Relaxed surfaces of Pd2SiZn (P21)

Miller indices refer to the conventional cell with roughly a = 9.7 Å, b = 4.8 Å, c = 4.8 Å, beta = 90.5°. A slab's termination, or an adsorbate's site, needn't be the most stable one. Unless it was free, the lattice is the bulk crystal's, which may come from another functional.

A (001) slab with H added as an adsorbate (1 H, 32 Pd, 16 Si and 16 Zn atoms), relaxed in RPBE with the first 32 atoms held:
65
Lattice="-9.8404 0 0 -4.9202 -9.8157 0 0 0 22.8217" pbc="T T F"
Zn -8.825 -3.284 5.782
Zn -3.905 -3.284 5.782
Pd -11.783 -9.061 6.132
Pd -6.863 -9.061 6.132
Pd -11.23 -3.892 6.11
Pd -6.31 -3.892 6.11
Si -9.34 -8.181 6.338
Si -4.42 -8.181 6.338
Zn -11.5 -6.496 6.697
Zn -6.58 -6.496 6.697
Pd -9.271 -0.788 6.804
Pd -4.35 -0.788 6.804
Si -6.772 -1.561 6.868
Si -1.851 -1.561 6.868
Pd -9.05 -5.721 7.045
Pd -4.13 -5.721 7.045
Pd -8.011 -3.296 8.305
Pd -3.091 -3.296 8.305
Si -10.54 -4.191 8.405
Si -5.62 -4.191 8.405
Zn -10.664 -9.117 8.538
Zn -5.744 -9.117 8.538
Pd -13.09 -8.056 8.503
Pd -8.17 -8.056 8.503
Pd -10.63 -1.887 9.34
Pd -5.71 -1.887 9.34
Zn -8.204 -0.826 9.305
Zn -3.283 -0.826 9.305
Si -8.08 -5.751 9.439
Si -3.16 -5.751 9.439
Pd -10.471 -6.646 9.538
Pd -5.551 -6.646 9.538
Pd -11.505 -4.247 10.81
Pd -6.585 -4.238 10.82
Zn -9.002 -3.198 10.823
Zn -4.087 -3.213 10.821
Pd -11.621 -9.199 10.954
Pd -6.704 -9.198 10.981
Si -9.078 -8.218 10.972
Si -4.145 -8.217 10.991
Si -1.732 -1.755 11.721
Si -6.671 -1.747 11.705
Pd -4.08 -5.683 11.808
Pd -9.013 -5.642 11.814
Pd -9.172 -0.716 11.814
Pd -4.231 -0.709 11.819
Zn -11.427 -6.733 11.912
Zn -6.526 -6.726 11.907
Si -10.585 -4.07 13.179
Si -5.694 -4.108 13.213
Pd -8.252 -8.022 13.329
Pd -8.117 -3.301 13.322
Pd -3.201 -3.342 13.297
Pd -13.116 -8.059 13.369
Zn -5.728 -8.954 13.714
Zn -10.66 -8.967 13.78
Si -2.924 -5.719 14.048
Pd -5.694 -1.849 13.982
Si -7.84 -5.699 14.056
Pd -10.636 -1.838 14.059
Zn -3.253 -0.77 14.233
Zn -8.088 -0.745 14.231
Pd -5.454 -6.268 14.287
Pd -10.376 -6.225 14.299
H -1.603 -0.518 14.967

A (001) slab with H added as an adsorbate (1 H, 32 Pd, 16 Si and 16 Zn atoms), relaxed in RPBE with the first 32 atoms held:
65
Lattice="-9.8404 0 0 -4.9202 -9.8157 0 0 0 22.8217" pbc="T T F"
Zn -8.825 -3.284 5.782
Zn -3.905 -3.284 5.782
Pd -11.783 -9.061 6.132
Pd -6.863 -9.061 6.132
Pd -11.23 -3.892 6.11
Pd -6.31 -3.892 6.11
Si -9.34 -8.181 6.338
Si -4.42 -8.181 6.338
Zn -11.5 -6.496 6.697
Zn -6.58 -6.496 6.697
Pd -9.271 -0.788 6.804
Pd -4.35 -0.788 6.804
Si -6.772 -1.561 6.868
Si -1.851 -1.561 6.868
Pd -9.05 -5.721 7.045
Pd -4.13 -5.721 7.045
Pd -8.011 -3.296 8.305
Pd -3.091 -3.296 8.305
Si -10.54 -4.191 8.405
Si -5.62 -4.191 8.405
Zn -10.664 -9.117 8.538
Zn -5.744 -9.117 8.538
Pd -13.09 -8.056 8.503
Pd -8.17 -8.056 8.503
Pd -10.63 -1.887 9.34
Pd -5.71 -1.887 9.34
Zn -8.204 -0.826 9.305
Zn -3.283 -0.826 9.305
Si -8.08 -5.751 9.439
Si -3.16 -5.751 9.439
Pd -10.471 -6.646 9.538
Pd -5.551 -6.646 9.538
Pd -11.503 -4.241 10.83
Pd -6.578 -4.248 10.827
Zn -9.006 -3.218 10.815
Zn -4.08 -3.202 10.826
Pd -11.629 -9.192 10.965
Pd -6.726 -9.192 10.959
Si -9.063 -8.208 10.996
Si -4.159 -8.222 10.971
Si -6.651 -1.747 11.715
Si -1.732 -1.748 11.711
Pd -9.002 -5.679 11.818
Pd -4.088 -5.672 11.816
Pd -9.189 -0.71 11.787
Pd -4.255 -0.696 11.818
Zn -6.523 -6.751 11.91
Zn -11.442 -6.724 11.896
Si -10.593 -4.143 13.238
Si -5.637 -4.12 13.205
Pd -8.097 -3.308 13.283
Pd -3.165 -3.339 13.31
Pd -13.138 -8.049 13.35
Pd -8.178 -8.034 13.478
Zn -10.718 -9.042 13.712
Zn -5.725 -8.997 13.804
Si -2.909 -5.722 14.045
Si -7.79 -5.638 14.008
Pd -10.582 -1.87 13.98
Pd -5.672 -1.88 13.984
Zn -3.128 -0.799 14.201
Zn -8.054 -0.748 14.188
Pd -10.366 -6.333 14.316
Pd -5.452 -6.286 14.306
H -9.517 -7.976 14.712

A (001) slab with H added as an adsorbate (1 H, 32 Pd, 16 Si and 16 Zn atoms), relaxed in RPBE with the first 32 atoms held:
65
Lattice="-9.8404 0 0 -4.9202 -9.8157 0 0 0 22.8217" pbc="T T F"
Pd -10.456 -6.276 5.955
Pd -5.536 -6.276 5.955
Zn -8.073 -0.748 6.129
Zn -3.153 -0.748 6.129
Si -7.901 -5.704 6.188
Si -2.98 -5.704 6.188
Pd -10.59 -1.848 6.3
Pd -5.67 -1.848 6.3
Zn -10.687 -8.97 6.576
Zn -5.766 -8.97 6.576
Pd -13.147 -8.043 6.938
Pd -8.227 -8.043 6.938
Pd -8.086 -3.304 7.021
Pd -3.166 -3.304 7.021
Si -10.607 -4.1 7.076
Si -5.687 -4.1 7.076
Zn -11.488 -6.654 8.397
Zn -6.568 -6.654 8.397
Pd -9.071 -5.656 8.369
Pd -4.151 -5.656 8.369
Pd -9.227 -0.726 8.517
Pd -4.307 -0.726 8.517
Si -6.633 -1.723 8.59
Si -1.713 -1.723 8.59
Si -9.093 -8.178 9.316
Si -4.173 -8.178 9.316
Pd -11.687 -9.175 9.39
Pd -6.767 -9.175 9.39
Pd -11.531 -4.244 9.538
Pd -6.611 -4.244 9.538
Zn -9.028 -3.247 9.51
Zn -4.108 -3.247 9.51
Pd -10.522 -6.669 10.783
Pd -5.605 -6.656 10.788
Si -8.099 -5.733 10.876
Si -3.181 -5.706 10.893
Pd -5.779 -1.906 11.031
Zn -3.336 -0.858 11.043
Pd -10.693 -1.924 11.077
Zn -8.25 -0.844 11.07
Zn -10.625 -9.15 11.742
Zn -5.694 -9.131 11.732
Pd -13.05 -7.97 11.728
Pd -8.137 -7.993 11.714
Si -10.394 -4.331 11.732
Si -5.487 -4.31 11.719
Pd -8.043 -3.389 12.025
Pd -3.158 -3.377 12.042
Pd -8.96 -5.825 13.302
Pd -4.085 -5.802 13.3
Si -1.924 -1.362 13.394
Si -6.851 -1.39 13.46
Pd -9.276 -0.726 13.57
Pd -4.35 -0.749 13.559
Zn -11.435 -6.248 13.748
Si -9.355 -8.153 13.932
Si -4.443 -8.133 13.943
Pd -5.761 -3.486 13.921
Zn -6.508 -6.161 14.01
Pd -10.749 -3.515 13.969
Pd -11.795 -8.884 14.138
Pd -6.878 -8.861 14.126
Zn -8.282 -3.575 14.627
Zn -3.352 -3.624 14.766
H -11.567 -3.495 15.536

A (001) slab with CO added as an adsorbate (1 C, 1 O, 32 Pd, 16 Si and 16 Zn atoms), relaxed in RPBE with the first 32 atoms held:
66
Lattice="-9.8404 0 0 -4.9202 -9.8157 0 0 0 22.8217" pbc="T T F"
Zn -8.825 -3.284 5.782
Zn -3.905 -3.284 5.782
Pd -11.783 -9.061 6.132
Pd -6.863 -9.061 6.132
Pd -11.23 -3.892 6.11
Pd -6.31 -3.892 6.11
Si -9.34 -8.181 6.338
Si -4.42 -8.181 6.338
Zn -11.5 -6.496 6.697
Zn -6.58 -6.496 6.697
Pd -9.271 -0.788 6.804
Pd -4.35 -0.788 6.804
Si -6.772 -1.561 6.868
Si -1.851 -1.561 6.868
Pd -9.05 -5.721 7.045
Pd -4.13 -5.721 7.045
Pd -8.011 -3.296 8.305
Pd -3.091 -3.296 8.305
Si -10.54 -4.191 8.405
Si -5.62 -4.191 8.405
Zn -10.664 -9.117 8.538
Zn -5.744 -9.117 8.538
Pd -13.09 -8.056 8.503
Pd -8.17 -8.056 8.503
Pd -10.63 -1.887 9.34
Pd -5.71 -1.887 9.34
Zn -8.204 -0.826 9.305
Zn -3.283 -0.826 9.305
Si -8.08 -5.751 9.439
Si -3.16 -5.751 9.439
Pd -10.471 -6.646 9.538
Pd -5.551 -6.646 9.538
Pd -6.569 -4.252 10.817
Pd -11.494 -4.237 10.821
Zn -8.984 -3.197 10.82
Zn -4.075 -3.202 10.818
Pd -6.728 -9.199 10.947
Pd -11.624 -9.206 10.956
Si -9.068 -8.227 10.984
Si -4.136 -8.206 10.977
Si -1.717 -1.739 11.722
Pd -8.997 -5.668 11.815
Pd -4.075 -5.674 11.813
Si -6.58 -1.764 11.783
Pd -9.186 -0.688 11.789
Zn -11.433 -6.727 11.904
Zn -6.506 -6.734 11.906
Pd -4.268 -0.721 11.864
Si -10.556 -4.092 13.198
Si -5.62 -4.052 13.191
Pd -8.048 -3.294 13.28
Pd -3.156 -3.298 13.284
Pd -13.133 -8.04 13.362
Pd -8.202 -8.044 13.366
Zn -5.738 -8.963 13.791
Zn -10.655 -8.941 13.752
Si -7.828 -5.694 14.037
Si -2.909 -5.701 14.044
Pd -10.552 -1.853 13.996
Pd -5.609 -1.804 14.241
Zn -8.055 -0.731 14.157
Zn -3.088 -0.727 14.228
Pd -10.366 -6.241 14.302
Pd -5.455 -6.23 14.292
C -5.501 -1.813 16.201
O -5.519 -1.902 17.351

A (001) slab with CO added as an adsorbate (1 C, 1 O, 32 Pd, 16 Si and 16 Zn atoms), relaxed in RPBE with the first 32 atoms held:
66
Lattice="-9.8404 0 0 -4.9202 -9.8157 0 0 0 22.8217" pbc="T T F"
Pd -10.456 -6.276 5.955
Pd -5.536 -6.276 5.955
Zn -8.073 -0.748 6.129
Zn -3.153 -0.748 6.129
Si -7.901 -5.704 6.188
Si -2.98 -5.704 6.188
Pd -10.59 -1.848 6.3
Pd -5.67 -1.848 6.3
Zn -10.687 -8.97 6.576
Zn -5.766 -8.97 6.576
Pd -13.147 -8.043 6.938
Pd -8.227 -8.043 6.938
Pd -8.086 -3.304 7.021
Pd -3.166 -3.304 7.021
Si -10.607 -4.1 7.076
Si -5.687 -4.1 7.076
Zn -11.488 -6.654 8.397
Zn -6.568 -6.654 8.397
Pd -9.071 -5.656 8.369
Pd -4.151 -5.656 8.369
Pd -9.227 -0.726 8.517
Pd -4.307 -0.726 8.517
Si -6.633 -1.723 8.59
Si -1.713 -1.723 8.59
Si -9.093 -8.178 9.316
Si -4.173 -8.178 9.316
Pd -11.687 -9.175 9.39
Pd -6.767 -9.175 9.39
Pd -11.531 -4.244 9.538
Pd -6.611 -4.244 9.538
Zn -9.028 -3.247 9.51
Zn -4.108 -3.247 9.51
Pd -5.597 -6.651 10.797
Pd -10.503 -6.642 10.792
Si -8.101 -5.705 10.894
Si -3.217 -5.701 10.871
Pd -10.675 -1.908 11.024
Pd -5.748 -1.877 10.989
Zn -8.241 -0.821 11.06
Zn -3.311 -0.814 11.056
Zn -10.624 -9.121 11.73
Zn -5.697 -9.141 11.741
Pd -13.045 -7.956 11.758
Pd -8.124 -7.97 11.763
Si -10.485 -4.261 11.812
Si -5.63 -4.208 11.917
Pd -3.184 -3.353 11.924
Pd -8.042 -3.342 12.019
Pd -9.064 -5.734 13.297
Pd -4.154 -5.725 13.277
Si -6.799 -1.544 13.398
Si -1.926 -1.544 13.426
Pd -9.311 -0.81 13.536
Pd -4.385 -0.766 13.512
Zn -11.514 -6.475 13.637
Zn -6.583 -6.527 13.593
Si -9.355 -8.16 13.939
Si -4.423 -8.18 13.929
Pd -6.887 -9.058 14.148
Pd -11.814 -9.049 14.127
Pd -11.242 -3.854 14.075
Pd -6.392 -3.983 14.355
Zn -3.947 -3.263 14.403
Zn -8.866 -3.273 14.546
C -6.532 -4.089 16.309
O -6.469 -4.159 17.46

A (10-1) slab (16 Pd, 8 Si and 8 Zn atoms), relaxed in RPBE:
32
Lattice="4.9202 0 0 0 11.0059 0 0 0 21.6441" pbc="T T F"
Zn 4.146 1.743 7.104
Pd 4.302 4.388 7.459
Pd 3.176 6.979 7.456
Zn 0.748 7.731 7.563
Pd 1.661 2.512 7.651
Si 1.797 4.95 7.726
Si 2.991 9.416 7.79
Pd 0.57 10.415 7.945
Pd 3.077 0.403 9.205
Zn 3.297 3.132 9.519
Si 4.263 5.944 9.474
Si 0.735 1.285 9.601
Pd 4.202 8.397 9.732
Pd 0.848 4.038 10.023
Pd 1.854 6.734 10.054
Zn 1.696 9.359 10.22
Zn 4.156 10.439 11.424
Pd 4.314 2.058 11.59
Pd 3.308 4.754 11.621
Pd 1.742 0.395 11.912
Si 3.195 7.507 12.043
Zn 0.837 5.66 12.125
Si 1.803 2.848 12.17
Pd 0.617 8.389 12.439
Pd 3.03 9.383 13.699
Si 4.257 3.842 13.918
Si 0.531 10.381 13.854
Pd 4.121 6.28 13.993
Zn 3.208 1.061 14.081
Pd 0.716 1.813 14.188
Pd 1.842 4.404 14.185
Zn 1.686 7.049 14.54

A (10-1) slab with H added as an adsorbate (1 H, 32 Pd, 16 Si and 16 Zn atoms), relaxed in RPBE with the first 32 atoms held:
65
Lattice="9.8404 0 0 0 11.0059 0 0 0 21.6441" pbc="T T F"
Zn 4.146 1.743 5.854
Zn 9.066 1.743 5.854
Pd 4.302 4.388 6.209
Pd 9.222 4.388 6.209
Pd 3.176 6.979 6.206
Pd 8.096 6.979 6.206
Zn 0.748 7.731 6.313
Zn 5.668 7.731 6.313
Pd 1.661 2.512 6.401
Pd 6.581 2.512 6.401
Si 1.797 4.95 6.476
Si 6.717 4.95 6.476
Si 2.991 9.416 6.54
Si 7.911 9.416 6.54
Pd 0.57 10.415 6.695
Pd 5.49 10.415 6.695
Pd 3.077 0.403 7.955
Pd 7.997 0.403 7.955
Si 4.263 5.944 8.224
Si 9.183 5.944 8.224
Zn 3.297 3.132 8.269
Zn 8.217 3.132 8.269
Si 0.735 1.285 8.351
Si 5.655 1.285 8.351
Pd 4.202 8.397 8.482
Pd 9.122 8.397 8.482
Pd 0.848 4.038 8.773
Pd 5.769 4.038 8.773
Pd 1.854 6.734 8.804
Pd 6.774 6.734 8.804
Zn 1.696 9.359 8.97
Zn 6.616 9.359 8.97
Zn 4.163 10.441 10.169
Zn 9.086 10.444 10.177
Pd 4.324 2.061 10.338
Pd 9.238 2.067 10.342
Pd 3.293 4.759 10.367
Pd 8.213 4.757 10.357
Pd 1.752 0.414 10.649
Pd 6.675 0.391 10.658
Si 3.208 7.483 10.781
Si 8.106 7.515 10.788
Si 6.741 2.84 10.92
Si 1.809 2.869 10.948
Zn 0.83 5.648 10.876
Zn 5.74 5.665 10.877
Pd 0.6 8.386 11.184
Pd 5.527 8.368 11.191
Pd 3.034 9.372 12.426
Pd 7.94 9.374 12.455
Si 4.261 3.759 12.553
Si 9.163 3.822 12.629
Si 0.569 10.393 12.601
Si 5.464 10.362 12.602
Pd 9.021 6.266 12.73
Zn 3.224 1.035 12.838
Zn 8.164 1.052 12.834
Pd 4.115 6.225 12.796
Pd 0.748 1.836 12.937
Pd 5.664 1.775 12.941
Pd 6.746 4.393 12.924
Pd 1.854 4.455 13.018
Zn 1.621 7.144 13.214
Zn 6.593 7.04 13.31
H 2.711 5.893 13.956

A (10-1) slab with H added as an adsorbate (1 H, 32 Pd, 16 Si and 16 Zn atoms), relaxed in RPBE with the first 32 atoms held:
65
Lattice="9.8404 0 0 0 11.0059 0 0 0 21.6441" pbc="T T F"
Zn 4.146 1.743 5.854
Zn 9.066 1.743 5.854
Pd 4.302 4.388 6.209
Pd 9.222 4.388 6.209
Pd 3.176 6.979 6.206
Pd 8.096 6.979 6.206
Zn 0.748 7.731 6.313
Zn 5.668 7.731 6.313
Pd 1.661 2.512 6.401
Pd 6.581 2.512 6.401
Si 1.797 4.95 6.476
Si 6.717 4.95 6.476
Si 2.991 9.416 6.54
Si 7.911 9.416 6.54
Pd 0.57 10.415 6.695
Pd 5.49 10.415 6.695
Pd 3.077 0.403 7.955
Pd 7.997 0.403 7.955
Si 4.263 5.944 8.224
Si 9.183 5.944 8.224
Zn 3.297 3.132 8.269
Zn 8.217 3.132 8.269
Si 0.735 1.285 8.351
Si 5.655 1.285 8.351
Pd 4.202 8.397 8.482
Pd 9.122 8.397 8.482
Pd 0.848 4.038 8.773
Pd 5.769 4.038 8.773
Pd 1.854 6.734 8.804
Pd 6.774 6.734 8.804
Zn 1.696 9.359 8.97
Zn 6.616 9.359 8.97
Zn 4.162 10.438 10.173
Zn 9.079 10.445 10.171
Pd 8.229 4.762 10.349
Pd 4.291 2.059 10.365
Pd 9.266 2.07 10.369
Pd 3.306 4.753 10.386
Pd 6.669 0.409 10.639
Pd 1.746 0.383 10.662
Si 3.196 7.498 10.785
Si 8.123 7.507 10.791
Si 1.819 2.839 10.867
Si 6.729 2.861 10.91
Zn 0.861 5.647 10.896
Zn 5.763 5.665 10.871
Pd 0.612 8.397 11.188
Pd 5.539 8.387 11.181
Pd 3.04 9.352 12.44
Pd 7.938 9.385 12.443
Si 9.168 3.815 12.591
Si 0.523 10.387 12.6
Si 5.478 10.378 12.604
Si 4.317 3.851 12.654
Pd 4.134 6.287 12.744
Pd 9.049 6.26 12.73
Zn 3.255 1 12.84
Zn 8.179 1.068 12.801
Pd 5.676 1.804 12.922
Pd 6.774 4.412 12.936
Pd 0.789 1.82 12.974
Pd 1.915 4.342 12.99
Zn 1.689 7.011 13.267
Zn 6.617 7.051 13.29
H 1.939 2.776 13.917

A (10-1) slab with H added as an adsorbate (1 H, 32 Pd, 16 Si and 16 Zn atoms), relaxed in RPBE with the first 32 atoms held:
65
Lattice="9.8404 0 0 0 11.0059 0 0 0 21.6441" pbc="T T F"
Zn 4.146 1.743 5.854
Zn 9.066 1.743 5.854
Pd 4.302 4.388 6.209
Pd 9.222 4.388 6.209
Pd 3.176 6.979 6.206
Pd 8.096 6.979 6.206
Zn 0.748 7.731 6.313
Zn 5.668 7.731 6.313
Pd 1.661 2.512 6.401
Pd 6.581 2.512 6.401
Si 1.797 4.95 6.476
Si 6.717 4.95 6.476
Si 2.991 9.416 6.54
Si 7.911 9.416 6.54
Pd 0.57 10.415 6.695
Pd 5.49 10.415 6.695
Pd 3.077 0.403 7.955
Pd 7.997 0.403 7.955
Si 4.263 5.944 8.224
Si 9.183 5.944 8.224
Zn 3.297 3.132 8.269
Zn 8.217 3.132 8.269
Si 0.735 1.285 8.351
Si 5.655 1.285 8.351
Pd 4.202 8.397 8.482
Pd 9.122 8.397 8.482
Pd 0.848 4.038 8.773
Pd 5.769 4.038 8.773
Pd 1.854 6.734 8.804
Pd 6.774 6.734 8.804
Zn 1.696 9.359 8.97
Zn 6.616 9.359 8.97
Zn 4.163 10.448 10.161
Zn 9.079 10.452 10.163
Pd 4.279 2.066 10.376
Pd 9.281 2.073 10.38
Pd 3.312 4.767 10.373
Pd 8.226 4.758 10.352
Pd 6.665 0.415 10.641
Pd 1.754 0.39 10.66
Si 3.211 7.481 10.772
Si 8.099 7.524 10.798
Si 1.813 2.845 10.891
Si 6.725 2.864 10.904
Zn 0.836 5.658 10.872
Zn 5.766 5.672 10.875
Pd 0.589 8.384 11.177
Pd 5.54 8.396 11.189
Pd 3.021 9.35 12.404
Pd 7.933 9.414 12.441
Si 9.187 3.823 12.611
Si 4.311 3.857 12.628
Si 0.534 10.379 12.573
Si 5.407 10.412 12.586
Pd 4.131 6.287 12.748
Pd 9.04 6.277 12.73
Zn 8.167 1.09 12.818
Pd 5.675 1.822 12.918
Pd 1.869 4.397 12.914
Pd 6.785 4.415 12.928
Zn 3.243 1.004 12.961
Pd 0.77 1.822 13.012
Zn 1.687 7.042 13.266
Zn 6.61 7.052 13.298
H 2.122 1.817 14.086

A (10-1) slab with H added as an adsorbate (1 H, 32 Pd, 16 Si and 16 Zn atoms), relaxed in RPBE with the first 32 atoms held:
65
Lattice="9.8404 0 0 0 11.0059 0 0 0 21.6441" pbc="T T F"
Zn 4.146 1.743 5.854
Zn 9.066 1.743 5.854
Pd 4.302 4.388 6.209
Pd 9.222 4.388 6.209
Pd 3.176 6.979 6.206
Pd 8.096 6.979 6.206
Zn 0.748 7.731 6.313
Zn 5.668 7.731 6.313
Pd 1.661 2.512 6.401
Pd 6.581 2.512 6.401
Si 1.797 4.95 6.476
Si 6.717 4.95 6.476
Si 2.991 9.416 6.54
Si 7.911 9.416 6.54
Pd 0.57 10.415 6.695
Pd 5.49 10.415 6.695
Pd 3.077 0.403 7.955
Pd 7.997 0.403 7.955
Si 4.263 5.944 8.224
Si 9.183 5.944 8.224
Zn 3.297 3.132 8.269
Zn 8.217 3.132 8.269
Si 0.735 1.285 8.351
Si 5.655 1.285 8.351
Pd 4.202 8.397 8.482
Pd 9.122 8.397 8.482
Pd 0.848 4.038 8.773
Pd 5.769 4.038 8.773
Pd 1.854 6.734 8.804
Pd 6.774 6.734 8.804
Zn 1.696 9.359 8.97
Zn 6.616 9.359 8.97
Zn 4.149 10.439 10.174
Zn 9.076 10.442 10.164
Pd 4.314 2.053 10.337
Pd 8.216 4.755 10.349
Pd 9.253 2.067 10.387
Pd 3.309 4.754 10.369
Pd 1.737 0.412 10.66
Pd 6.664 0.393 10.663
Si 3.202 7.488 10.785
Si 8.113 7.492 10.79
Si 6.72 2.844 10.918
Si 1.816 2.851 10.91
Zn 0.841 5.635 10.88
Zn 5.753 5.663 10.877
Pd 0.604 8.358 11.173
Pd 5.534 8.389 11.199
Pd 3.01 9.375 12.424
Pd 7.958 9.38 12.433
Si 9.168 3.803 12.596
Si 0.547 10.341 12.571
Si 5.426 10.385 12.603
Si 4.256 3.83 12.653
Pd 9.033 6.248 12.733
Pd 4.112 6.266 12.749
Zn 3.172 1.071 12.906
Zn 8.091 1.053 12.893
Pd 5.614 1.8 12.93
Pd 1.836 4.348 12.943
Pd 6.758 4.381 12.929
Pd 0.685 1.736 13.007
Zn 1.672 7.006 13.285
Zn 6.601 7.025 13.29
H 0.777 1.806 14.603

A (10-1) slab with CO added as an adsorbate (1 C, 1 O, 32 Pd, 16 Si and 16 Zn atoms), relaxed in RPBE with the first 32 atoms held:
66
Lattice="9.8404 0 0 0 11.0059 0 0 0 21.6441" pbc="T T F"
Zn 4.146 1.743 5.854
Zn 9.066 1.743 5.854
Pd 4.302 4.388 6.209
Pd 9.222 4.388 6.209
Pd 3.176 6.979 6.206
Pd 8.096 6.979 6.206
Zn 0.748 7.731 6.313
Zn 5.668 7.731 6.313
Pd 1.661 2.512 6.401
Pd 6.581 2.512 6.401
Si 1.797 4.95 6.476
Si 6.717 4.95 6.476
Si 2.991 9.416 6.54
Si 7.911 9.416 6.54
Pd 0.57 10.415 6.695
Pd 5.49 10.415 6.695
Pd 3.077 0.403 7.955
Pd 7.997 0.403 7.955
Si 4.263 5.944 8.224
Si 9.183 5.944 8.224
Zn 3.297 3.132 8.269
Zn 8.217 3.132 8.269
Si 0.735 1.285 8.351
Si 5.655 1.285 8.351
Pd 4.202 8.397 8.482
Pd 9.122 8.397 8.482
Pd 0.848 4.038 8.773
Pd 5.769 4.038 8.773
Pd 1.854 6.734 8.804
Pd 6.774 6.734 8.804
Zn 1.696 9.359 8.97
Zn 6.616 9.359 8.97
Zn 4.13 10.436 10.18
Zn 9.081 10.448 10.157
Pd 4.312 2.049 10.333
Pd 8.211 4.758 10.341
Pd 9.283 2.089 10.435
Pd 3.311 4.758 10.365
Pd 6.661 0.396 10.645
Pd 1.717 0.41 10.731
Si 3.207 7.49 10.78
Si 8.108 7.493 10.778
Si 1.83 2.853 10.947
Si 6.712 2.857 10.917
Zn 0.837 5.64 10.867
Zn 5.749 5.668 10.875
Pd 0.615 8.345 11.143
Pd 5.534 8.397 11.194
Pd 3.01 9.356 12.44
Pd 7.967 9.36 12.433
Si 9.168 3.827 12.556
Si 0.534 10.276 12.582
Si 5.452 10.388 12.603
Si 4.262 3.843 12.658
Pd 9.034 6.268 12.725
Zn 3.241 1.049 12.807
Zn 8.125 1.039 12.789
Pd 4.114 6.28 12.75
Pd 5.648 1.817 12.926
Pd 1.836 4.384 12.927
Pd 6.758 4.409 12.932
Pd 0.729 1.747 13.162
Zn 1.675 7.028 13.294
Zn 6.6 7.042 13.295
C 0.865 1.721 15.113
O 0.938 1.742 16.262

A (10-1) slab with CO added as an adsorbate (1 C, 1 O, 32 Pd, 16 Si and 16 Zn atoms), relaxed in RPBE with the first 32 atoms held:
66
Lattice="9.8404 0 0 0 11.0059 0 0 0 21.6441" pbc="T T F"
Zn 4.146 1.743 5.854
Zn 9.066 1.743 5.854
Pd 4.302 4.388 6.209
Pd 9.222 4.388 6.209
Pd 3.176 6.979 6.206
Pd 8.096 6.979 6.206
Zn 0.748 7.731 6.313
Zn 5.668 7.731 6.313
Pd 1.661 2.512 6.401
Pd 6.581 2.512 6.401
Si 1.797 4.95 6.476
Si 6.717 4.95 6.476
Si 2.991 9.416 6.54
Si 7.911 9.416 6.54
Pd 0.57 10.415 6.695
Pd 5.49 10.415 6.695
Pd 3.077 0.403 7.955
Pd 7.997 0.403 7.955
Si 4.263 5.944 8.224
Si 9.183 5.944 8.224
Zn 3.297 3.132 8.269
Zn 8.217 3.132 8.269
Si 0.735 1.285 8.351
Si 5.655 1.285 8.351
Pd 4.202 8.397 8.482
Pd 9.122 8.397 8.482
Pd 0.848 4.038 8.773
Pd 5.769 4.038 8.773
Pd 1.854 6.734 8.804
Pd 6.774 6.734 8.804
Zn 1.696 9.359 8.97
Zn 6.616 9.359 8.97
Zn 4.163 10.429 10.174
Zn 9.081 10.442 10.171
Pd 4.308 2.048 10.347
Pd 8.211 4.764 10.324
Pd 9.275 2.072 10.383
Pd 3.291 4.741 10.412
Pd 6.683 0.414 10.648
Pd 1.739 0.377 10.694
Si 1.83 2.821 10.842
Si 3.205 7.484 10.775
Si 8.131 7.517 10.792
Si 6.727 2.863 10.914
Zn 0.861 5.627 10.906
Zn 5.746 5.666 10.864
Pd 0.615 8.401 11.212
Pd 5.562 8.376 11.172
Pd 3.077 9.308 12.436
Pd 7.941 9.401 12.448
Si 9.074 3.782 12.51
Si 0.509 10.402 12.614
Si 5.503 10.362 12.606
Zn 3.3 0.936 12.746
Si 4.322 3.861 12.668
Pd 9.04 6.237 12.715
Pd 4.135 6.295 12.754
Zn 8.182 1.084 12.852
Pd 5.676 1.809 12.924
Pd 6.738 4.434 12.944
Pd 0.808 1.83 13.042
Pd 1.938 4.324 13.062
Zn 1.683 6.991 13.275
Zn 6.62 7.06 13.302
C 1.598 2.955 14.627
O 1.695 2.935 15.791
